Relaxed point defects in Ta3SiC2 (P63/mmc)

Each is one defect in a periodic cell, named by the atoms that it adds and removes. Nearby atoms may have rearranged, and its site needn't be the most stable one. Unless it was free, the lattice is the bulk crystal's, which may come from another functional.

One Si vacancy (C36Si17Ta54), relaxed in r2SCAN:
107
Lattice="-9.4644 0 0 4.7322 -8.1964 0 0 0 17.8125" pbc="T T T"
Ta 0 -5.464 0.019
Ta 0 0 -0.001
Ta -4.732 -2.732 0.071
C -3.148 -7.282 1.277
C 0 -7.284 1.308
C 3.148 -7.282 1.277
C -4.732 -4.582 1.309
C -1.576 -4.554 1.308
C 1.576 -4.554 1.308
C -6.334 -1.807 1.309
C -3.13 -1.807 1.309
C 0 -1.83 1.277
Ta -4.732 -6.365 2.477
Ta -1.601 -6.389 2.54
Ta 1.601 -6.389 2.54
Ta 0 -3.616 2.54
Ta -7.878 -0.916 2.477
Ta -1.586 -0.916 2.477
Ta -6.322 -3.65 2.553
Ta -3.142 -3.65 2.553
Ta -4.732 -0.896 2.553
Si -6.223 -5.518 4.453
Si -3.242 -5.518 4.453
Si 0 -5.464 4.453
Si -4.732 -2.732 4.453
Si -7.89 -2.63 4.453
Si -1.574 -2.63 4.453
Si -6.399 -0.048 4.453
Si -3.065 -0.048 4.453
Ta -4.732 -6.365 6.43
Ta -1.601 -6.389 6.366
Ta 1.601 -6.389 6.366
Ta -6.322 -3.65 6.353
Ta -3.142 -3.65 6.353
Ta 0 -3.616 6.366
Ta -7.878 -0.916 6.43
Ta -4.732 -0.896 6.353
Ta -1.586 -0.916 6.43
C -3.148 -7.282 7.629
C 0 -7.284 7.598
C 3.148 -7.282 7.629
C -4.732 -4.582 7.598
C -1.576 -4.554 7.598
C 1.576 -4.554 7.598
C -6.334 -1.807 7.598
C -3.13 -1.807 7.598
C 0 -1.83 7.629
Ta -4.732 -2.732 8.835
Ta -1.575 -8.19 8.913
Ta 1.575 -8.19 8.913
Ta -3.148 -5.466 8.913
Ta 0 -5.464 8.887
Ta 3.148 -5.466 8.913
Ta -1.573 -2.737 8.913
Ta 1.573 -2.737 8.913
Ta 0 0 8.908
C -4.732 -6.373 10.205
C -1.574 -6.373 10.201
C 1.574 -6.373 10.201
C -6.302 -3.639 10.189
C -3.162 -3.639 10.189
C 0 -3.647 10.201
C -7.885 -0.912 10.205
C -4.732 -0.919 10.189
C -1.579 -0.912 10.205
Ta -3.158 -7.288 11.439
Ta 0 -7.279 11.434
Ta 3.158 -7.288 11.439
Ta -1.571 -4.557 11.434
Ta 1.571 -4.557 11.434
Ta -4.732 -4.538 11.423
Ta -6.296 -1.829 11.423
Ta -3.168 -1.829 11.423
Ta 0 -1.817 11.439
Si -6.295 -5.454 13.359
Si -3.169 -5.454 13.359
Si 0 -5.464 13.359
Si -7.87 -2.725 13.359
Si -4.732 -2.732 13.359
Si -1.594 -2.725 13.359
Si -6.308 -0.018 13.359
Si -3.157 -0.018 13.359
Si 0 0 13.359
Ta -3.158 -7.288 15.28
Ta 0 -7.279 15.284
Ta 3.158 -7.288 15.28
Ta -1.571 -4.557 15.284
Ta 1.571 -4.557 15.284
Ta -4.732 -4.538 15.296
Ta -6.296 -1.829 15.296
Ta -3.168 -1.829 15.296
Ta 0 -1.817 15.28
C -4.732 -6.373 16.513
C -1.574 -6.373 16.518
C 1.574 -6.373 16.518
C -6.302 -3.639 16.529
C -3.162 -3.639 16.529
C 0 -3.647 16.518
C -7.885 -0.912 16.513
C -4.732 -0.919 16.529
C -1.579 -0.912 16.513
Ta -1.575 -8.19 17.806
Ta 1.575 -8.19 17.806
Ta -3.148 -5.466 17.806
Ta 3.148 -5.466 17.806
Ta -1.573 -2.737 17.806
Ta 1.573 -2.737 17.806

One interstitial H atom (C16HSi8Ta24), relaxed in r2SCAN with the lattice free:
49
Lattice="3.1601 5.4735 0 3.1601 -5.4735 0 0 0 -17.777" pbc="T T T"
Ta 1.582 -2.731 -17.744
C 3.137 -1.833 -16.479
C 1.582 0.918 -16.474
C 4.742 0.947 -16.479
C 3.188 3.64 -16.479
Ta 4.742 -0.906 -15.375
Ta 3.169 -3.647 -15.202
Ta 1.582 -0.898 -15.202
Ta 3.156 1.826 -15.202
Si 1.582 -2.731 -13.33
Si 4.742 -2.54 -13.335
Si 3.328 -0.089 -13.335
Si 6.157 -0.089 -13.335
H 1.582 0.918 -12.408
Ta 3.185 -3.656 -11.449
Ta 1.582 -0.881 -11.449
Ta 3.14 1.818 -11.449
Ta 4.742 -0.906 -11.287
C 3.138 -1.833 -10.167
C 4.742 0.946 -10.167
C 3.187 3.641 -10.167
C 1.582 0.918 -10.118
Ta 1.582 -2.731 -8.9
Ta 0.01 0.01 -8.839
Ta 3.155 0.01 -8.839
Ta 1.582 2.734 -8.839
C 3.164 -3.644 -7.567
C 1.582 -0.905 -7.567
C 4.742 -0.906 -7.57
C 3.161 1.83 -7.567
Ta 3.161 -1.819 -6.358
Ta 4.742 0.92 -6.358
Ta 3.164 3.654 -6.358
Ta 1.582 0.918 -6.317
Si 1.582 -2.731 -4.432
Si 4.742 -2.703 -4.431
Si 3.186 -0.008 -4.431
Si 6.299 -0.008 -4.431
Ta 3.161 -1.82 -2.507
Ta 1.582 0.918 -2.547
Ta 4.742 0.92 -2.507
Ta 3.164 3.654 -2.507
C 3.166 -3.645 -1.291
C 1.582 -0.902 -1.291
C 4.742 -0.906 -1.293
C 3.159 1.828 -1.291
Ta 0.015 0.013 -0.01
Ta 3.15 0.013 -0.01
Ta 1.582 2.728 -0.01

One interstitial He atom (C36HeSi18Ta54), relaxed in r2SCAN with the lattice free:
109
Lattice="-4.7293 -8.1957 0 -9.4646 0.0035 0 0 0 -17.8846" pbc="T T T"
Ta -6.285 -5.479 -17.86
Ta -11.02 -2.738 -17.862
Ta -6.289 -0.006 -17.881
C -12.63 -7.269 -16.666
C -9.435 -7.294 -16.636
C -6.289 -7.293 -16.589
C -7.874 -4.558 -16.607
C -4.713 -4.565 -16.596
C -11.007 -4.55 -16.585
C -9.452 -1.848 -16.589
C -6.279 -1.845 -16.643
C -3.121 -1.837 -16.583
Ta -7.849 -0.919 -15.467
Ta -11.022 -6.397 -15.434
Ta -7.93 -6.419 -15.387
Ta -4.616 -6.436 -15.416
Ta -6.277 -3.588 -15.381
Ta -4.699 -0.932 -15.383
Ta -9.413 -3.667 -15.266
Ta -3.162 -3.676 -15.34
Ta -1.548 -0.88 -15.326
He -5.805 -6.149 -13.419
Si -12.584 -5.553 -13.419
Si -9.707 -5.606 -13.419
Si -7.528 -4.738 -13.419
Si -4.719 -2.733 -13.419
Si -1.59 -2.722 -13.419
Si -7.883 -2.415 -13.419
Si -9.279 -0.063 -13.419
Si -6.33 -0.02 -13.419
Si -3.158 -0.001 -13.419
Ta -9.413 -3.667 -11.572
Ta -7.93 -6.419 -11.451
Ta -3.162 -3.676 -11.498
Ta -6.277 -3.588 -11.457
Ta -4.699 -0.932 -11.455
Ta -1.548 -0.88 -11.512
Ta -11.022 -6.397 -11.404
Ta -4.616 -6.436 -11.422
Ta -7.849 -0.919 -11.371
C -11.007 -4.55 -10.253
C -3.121 -1.837 -10.255
C -12.63 -7.269 -10.172
C -9.435 -7.294 -10.202
C -6.289 -7.293 -10.249
C -7.874 -4.558 -10.231
C -4.713 -4.565 -10.242
C -9.452 -1.848 -10.249
C -6.279 -1.845 -10.195
Ta -6.285 -5.479 -8.978
Ta -11.02 -2.738 -8.976
Ta -6.289 -0.006 -8.957
Ta -12.603 -5.461 -8.907
Ta -9.443 -5.462 -8.905
Ta -7.873 -2.751 -8.904
Ta -4.713 -2.747 -8.921
Ta -9.461 -0.011 -8.905
Ta -3.131 -0.009 -8.925
C -11.023 -6.385 -7.624
C -7.864 -6.382 -7.644
C -4.714 -6.384 -7.632
C -6.289 -3.656 -7.642
C -3.127 -3.65 -7.639
C -9.448 -3.649 -7.641
C -7.867 -0.916 -7.622
C -4.719 -0.917 -7.636
C -1.558 -0.93 -7.64
Ta -12.59 -7.296 -6.388
Ta -9.447 -7.299 -6.397
Ta -6.294 -7.289 -6.415
Ta -7.853 -4.571 -6.411
Ta -4.719 -4.562 -6.412
Ta -11.014 -4.537 -6.406
Ta -9.464 -1.848 -6.406
Ta -6.289 -1.823 -6.393
Ta -3.119 -1.839 -6.42
Si -12.604 -5.453 -4.477
Si -9.444 -5.471 -4.477
Si -6.275 -5.484 -4.477
Si -11.032 -2.734 -4.477
Si -7.871 -2.745 -4.477
Si -4.697 -2.733 -4.477
Si -9.467 -0.01 -4.477
Si -6.285 -0.009 -4.477
Si -3.135 -0.027 -4.477
Ta -12.59 -7.296 -2.565
Ta -9.447 -7.299 -2.556
Ta -6.289 -1.823 -2.561
Ta -6.294 -7.289 -2.539
Ta -7.853 -4.571 -2.542
Ta -4.719 -4.562 -2.541
Ta -11.014 -4.537 -2.547
Ta -9.464 -1.848 -2.548
Ta -3.119 -1.839 -2.533
C -11.023 -6.385 -1.329
C -7.864 -6.382 -1.309
C -4.714 -6.384 -1.322
C -6.289 -3.656 -1.312
C -3.127 -3.65 -1.314
C -9.448 -3.649 -1.312
C -7.867 -0.916 -1.331
C -4.719 -0.917 -1.317
C -1.558 -0.93 -1.313
Ta -12.603 -5.461 -0.046
Ta -9.443 -5.462 -0.048
Ta -7.873 -2.751 -0.049
Ta -4.713 -2.747 -0.032
Ta -9.461 -0.011 -0.048
Ta -3.131 -0.009 -0.028

One interstitial N atom (C36NSi18Ta54), relaxed in r2SCAN with the lattice free:
109
Lattice="4.7193 8.1741 0 4.7193 -8.1741 0 0 0 -17.9598" pbc="T T T"
C 4.72 -4.552 -16.702
C 3.156 -1.816 -16.681
C 6.285 -1.816 -16.681
C 1.569 0.907 -16.702
C 4.72 0.893 -16.681
C 7.872 0.907 -16.702
C 3.15 3.63 -16.678
C 6.291 3.63 -16.678
C 4.72 6.35 -16.678
Ta 4.72 -6.362 -15.557
Ta 3.135 -3.629 -15.443
Ta 6.306 -3.629 -15.443
Ta 1.575 -0.928 -15.443
Ta 4.72 -0.913 -15.415
Ta 7.866 -0.928 -15.443
Ta 3.161 1.819 -15.443
Ta 6.28 1.819 -15.443
Ta 4.72 4.537 -15.421
N 4.72 -6.362 -13.475
Si 4.72 -2.787 -13.475
Si 1.596 -2.717 -13.475
Si 7.845 -2.717 -13.475
Si 3.097 0.024 -13.475
Si 6.343 0.024 -13.475
Si 4.72 2.695 -13.475
Si 1.631 2.753 -13.475
Si 7.81 2.753 -13.475
Si 4.72 8.104 -13.475
Ta 3.135 -3.629 -11.508
Ta 6.306 -3.629 -11.508
Ta 1.575 -0.928 -11.508
Ta 4.72 -0.913 -11.536
Ta 7.866 -0.928 -11.508
Ta 3.161 1.819 -11.508
Ta 6.28 1.819 -11.508
Ta 4.72 4.537 -11.53
Ta 4.72 -6.362 -11.394
C 3.156 -1.816 -10.27
C 6.285 -1.816 -10.27
C 4.72 0.893 -10.27
C 3.15 3.63 -10.273
C 6.291 3.63 -10.273
C 4.72 6.35 -10.273
C 4.72 -4.552 -10.249
C 1.569 0.907 -10.249
C 7.872 0.907 -10.249
Ta 4.72 -2.736 -8.992
Ta 3.142 -0.001 -8.992
Ta 6.299 -0.001 -8.992
Ta 4.72 2.726 -8.976
Ta 3.152 5.442 -8.976
Ta 6.288 5.442 -8.976
Ta 1.587 2.727 -8.941
Ta 7.854 2.727 -8.941
Ta 4.72 8.155 -8.941
C 4.72 -6.362 -7.657
C 3.149 -3.63 -7.669
C 6.292 -3.63 -7.669
C 1.582 -0.915 -7.669
C 4.72 -0.913 -7.676
C 7.859 -0.915 -7.669
C 3.153 1.807 -7.669
C 6.288 1.807 -7.669
C 4.72 4.537 -7.676
Ta 4.72 -4.544 -6.428
Ta 3.143 -1.824 -6.441
Ta 6.298 -1.824 -6.441
Ta 1.576 0.903 -6.428
Ta 4.72 0.909 -6.441
Ta 7.865 0.903 -6.428
Ta 3.154 3.632 -6.437
Ta 6.287 3.632 -6.437
Ta 4.72 6.346 -6.437
Si 1.583 -2.724 -4.495
Si 4.72 -2.715 -4.495
Si 7.857 -2.724 -4.495
Si 3.16 -0.012 -4.495
Si 6.281 -0.012 -4.495
Si 1.58 2.723 -4.495
Si 4.72 2.71 -4.495
Si 7.861 2.723 -4.495
Si 4.72 8.163 -4.495
Ta 4.72 -4.544 -2.563
Ta 1.576 0.903 -2.563
Ta 7.865 0.903 -2.563
Ta 3.154 3.632 -2.554
Ta 6.287 3.632 -2.554
Ta 4.72 6.346 -2.554
Ta 3.143 -1.824 -2.55
Ta 6.298 -1.824 -2.55
Ta 4.72 0.909 -2.55
C 4.72 -6.362 -1.334
C 3.149 -3.63 -1.322
C 6.292 -3.63 -1.322
C 1.582 -0.915 -1.322
C 4.72 -0.913 -1.315
C 7.859 -0.915 -1.322
C 3.153 1.807 -1.322
C 6.288 1.807 -1.322
C 4.72 4.537 -1.315
Ta 4.72 -2.736 0.001
Ta 3.142 -0.001 0.001
Ta 6.299 -0.001 0.001
Ta 1.587 2.727 -0.05
Ta 4.72 2.726 -0.015
Ta 7.854 2.727 -0.05
Ta 3.152 5.442 -0.015
Ta 6.288 5.442 -0.015
Ta 4.72 8.155 -0.05

One interstitial F atom (C36FSi18Ta54), relaxed in r2SCAN with the lattice free:
109
Lattice="4.7192 8.174 0 4.7192 -8.174 0 0 0 -18.0327" pbc="T T T"
Ta 3.154 -5.451 -18.011
Ta 6.289 -5.443 -17.991
Ta 1.57 -2.709 -18.011
Ta 4.728 -2.714 -18.002
Ta 7.851 -2.714 -18.002
Ta 3.146 0.003 -17.99
Ta 6.289 -0.009 -18.002
Ta 9.433 0.003 -17.99
Ta 4.706 2.723 -18.011
C 4.719 -4.537 -16.701
C 3.145 -1.81 -16.7
C 6.289 -1.813 -16.718
C 1.57 0.912 -16.686
C 4.715 0.91 -16.701
C 7.864 0.91 -16.701
C 3.14 3.636 -16.701
C 6.289 3.637 -16.718
C 4.715 6.364 -16.7
Ta 4.703 -6.346 -15.455
Ta 3.148 -3.626 -15.479
Ta 6.289 -3.613 -15.476
Ta 1.57 -0.92 -15.455
Ta 4.731 -0.912 -15.476
Ta 7.848 -0.912 -15.476
Ta 3.157 1.828 -15.455
Ta 6.289 1.815 -15.479
Ta 4.712 4.547 -15.479
Si 6.289 -5.437 -13.534
Si 4.703 -2.728 -13.534
Si 3.15 0 -13.534
Si 6.289 0.019 -13.534
Si 9.429 0 -13.534
Si 4.747 2.746 -13.534
Si 7.832 2.746 -13.534
Si 3.156 5.446 -13.534
Si 6.289 5.418 -13.534
Ta 4.703 -6.346 -11.613
Ta 3.148 -3.626 -11.589
Ta 6.289 -3.613 -11.592
Ta 1.57 -0.92 -11.613
Ta 4.731 -0.912 -11.592
Ta 7.848 -0.912 -11.592
Ta 3.157 1.828 -11.613
Ta 6.289 1.815 -11.589
Ta 4.712 4.547 -11.589
C 4.719 -4.537 -10.368
C 3.145 -1.81 -10.368
C 6.289 -1.813 -10.351
C 1.57 0.912 -10.383
C 4.715 0.91 -10.368
C 7.864 0.91 -10.368
C 3.14 3.636 -10.368
C 6.289 3.637 -10.35
C 4.715 6.364 -10.368
Ta 3.154 -5.451 -9.057
Ta 6.289 -5.443 -9.078
Ta 1.57 -2.709 -9.057
Ta 4.728 -2.714 -9.066
Ta 7.851 -2.714 -9.066
Ta 3.146 0.003 -9.078
Ta 6.289 -0.009 -9.066
Ta 9.433 0.003 -9.078
Ta 4.706 2.723 -9.057
C 4.754 -6.375 -7.778
C 3.139 -3.631 -7.787
C 1.57 -0.861 -7.778
C 3.106 1.799 -7.778
C 6.289 1.825 -7.787
C 4.72 4.543 -7.787
C 6.289 -3.588 -7.731
C 4.751 -0.925 -7.731
C 7.827 -0.925 -7.731
Ta 4.678 -4.543 -6.569
Ta 3.119 -1.843 -6.569
Ta 1.57 0.912 -6.584
Ta 4.731 0.948 -6.569
Ta 7.848 0.948 -6.569
Ta 3.181 3.631 -6.569
Ta 4.74 6.331 -6.569
Ta 6.289 3.637 -6.517
Ta 6.289 -1.813 -6.283
Si 3.231 -5.495 -4.518
Si 6.289 -4.326 -4.518
Si 4.341 -2.938 -4.518
Si 1.57 -2.621 -4.518
Si 4.115 -0.557 -4.518
Si 8.464 -0.557 -4.518
Si 6.289 0.439 -4.518
F 1.57 0.911 -4.518
Si 4.629 2.679 -4.518
Si 3.519 5.236 -4.518
Ta 6.289 -1.813 -2.753
Ta 4.678 -4.543 -2.466
Ta 3.119 -1.843 -2.467
Ta 1.57 0.912 -2.452
Ta 4.731 0.948 -2.466
Ta 7.848 0.948 -2.466
Ta 3.181 3.631 -2.466
Ta 6.289 3.637 -2.519
Ta 4.74 6.331 -2.467
C 4.754 -6.375 -1.257
C 6.289 -3.588 -1.305
C 1.57 -0.861 -1.257
C 4.751 -0.925 -1.305
C 7.827 -0.925 -1.305
C 3.106 1.799 -1.257
C 3.139 -3.631 -1.249
C 6.289 1.825 -1.248
C 4.72 4.543 -1.249

One interstitial Cl atom (C36ClSi18Ta54), relaxed in r2SCAN with the lattice free:
109
Lattice="-4.7271 -8.1773 0 -9.4542 0 0 0 0 -18.1118" pbc="T T T"
Ta -9.452 -5.463 -18.085
Ta -6.302 -5.463 -18.085
Ta -7.877 -2.728 -18.106
Ta -4.713 -2.717 -18.082
Ta -1.588 -2.717 -18.082
Ta -3.15 -0.025 -18.098
Ta -3.15 -5.441 -18.009
Ta -6.289 -0.016 -18.034
Ta -0.011 -0.016 -18.034
C -9.445 -7.273 -16.779
C -6.31 -7.273 -16.779
C -11.023 -4.543 -16.763
C -7.877 -4.546 -16.787
C -4.732 -4.543 -16.763
C -9.452 -1.83 -16.77
C -6.303 -1.83 -16.77
C -3.15 -1.826 -16.794
C -12.605 -7.272 -16.739
Ta -7.877 -6.374 -15.559
Ta -9.453 -3.638 -15.556
Ta -6.302 -3.638 -15.556
Ta -4.71 -0.919 -15.552
Ta -1.591 -0.919 -15.552
Ta -11.006 -6.364 -15.514
Ta -4.748 -6.364 -15.514
Ta -3.15 -3.618 -15.53
Ta -7.877 -0.926 -15.518
Si -7.877 -8.165 -13.61
Si -12.605 -5.451 -13.61
Si -9.413 -5.439 -13.61
Si -6.342 -5.439 -13.61
Si -7.877 -2.766 -13.61
Si -11.001 -2.731 -13.61
Si -4.753 -2.731 -13.61
Si -6.285 -0.025 -13.61
Si -0.016 -0.025 -13.61
Ta -11.006 -6.364 -11.705
Ta -7.877 -6.374 -11.66
Ta -4.748 -6.364 -11.705
Ta -9.453 -3.638 -11.664
Ta -6.302 -3.638 -11.664
Ta -3.15 -3.618 -11.69
Ta -7.877 -0.926 -11.702
Ta -4.71 -0.919 -11.668
Ta -1.591 -0.919 -11.668
C -12.605 -7.272 -10.481
C -11.023 -4.543 -10.456
C -4.732 -4.543 -10.456
C -9.445 -7.273 -10.44
C -6.31 -7.273 -10.44
C -7.877 -4.546 -10.432
C -9.452 -1.83 -10.45
C -6.303 -1.83 -10.45
C -3.15 -1.826 -10.426
Ta -3.15 -5.441 -9.211
Ta -6.289 -0.016 -9.185
Ta -0.011 -0.016 -9.185
Ta -9.452 -5.463 -9.134
Ta -6.302 -5.463 -9.134
Ta -7.877 -2.728 -9.113
Ta -4.713 -2.717 -9.138
Ta -1.588 -2.717 -9.138
Ta -3.15 -0.025 -9.122
C -11.038 -6.378 -7.904
C -4.717 -6.378 -7.904
C -7.877 -0.912 -7.873
C -7.877 -6.379 -7.844
C -9.426 -3.629 -7.832
C -6.329 -3.629 -7.832
C -3.15 -3.592 -7.835
C -4.698 -0.93 -7.81
C -1.603 -0.93 -7.81
Ta -12.605 -7.266 -6.815
Ta -11.003 -4.549 -6.69
Ta -4.752 -4.549 -6.69
Ta -9.459 -7.248 -6.616
Ta -6.296 -7.248 -6.616
Ta -9.43 -1.839 -6.601
Ta -6.325 -1.839 -6.601
Ta -7.877 -4.57 -6.495
Ta -3.15 -1.862 -6.381
Cl -12.605 -7.452 -4.554
Si -7.877 -6.833 -4.554
Si -9.835 -5.447 -4.554
Si -5.919 -5.447 -4.554
Si -3.15 -4.388 -4.554
Si -10.633 -3.039 -4.554
Si -5.122 -3.039 -4.554
Si -7.877 -2.662 -4.554
Si -4.858 -0.678 -4.554
Si -1.443 -0.678 -4.554
Ta -3.15 -1.862 -2.726
Ta -7.877 -4.57 -2.613
Ta -9.459 -7.248 -2.492
Ta -6.296 -7.248 -2.492
Ta -9.43 -1.839 -2.506
Ta -6.325 -1.839 -2.506
Ta -11.003 -4.549 -2.418
Ta -4.752 -4.549 -2.418
Ta -12.605 -7.266 -2.292
C -7.877 -6.379 -1.264
C -9.426 -3.629 -1.275
C -6.329 -3.629 -1.275
C -3.15 -3.592 -1.273
C -4.698 -0.93 -1.297
C -1.603 -0.93 -1.297
C -11.038 -6.378 -1.203
C -4.717 -6.378 -1.203
C -7.877 -0.912 -1.235
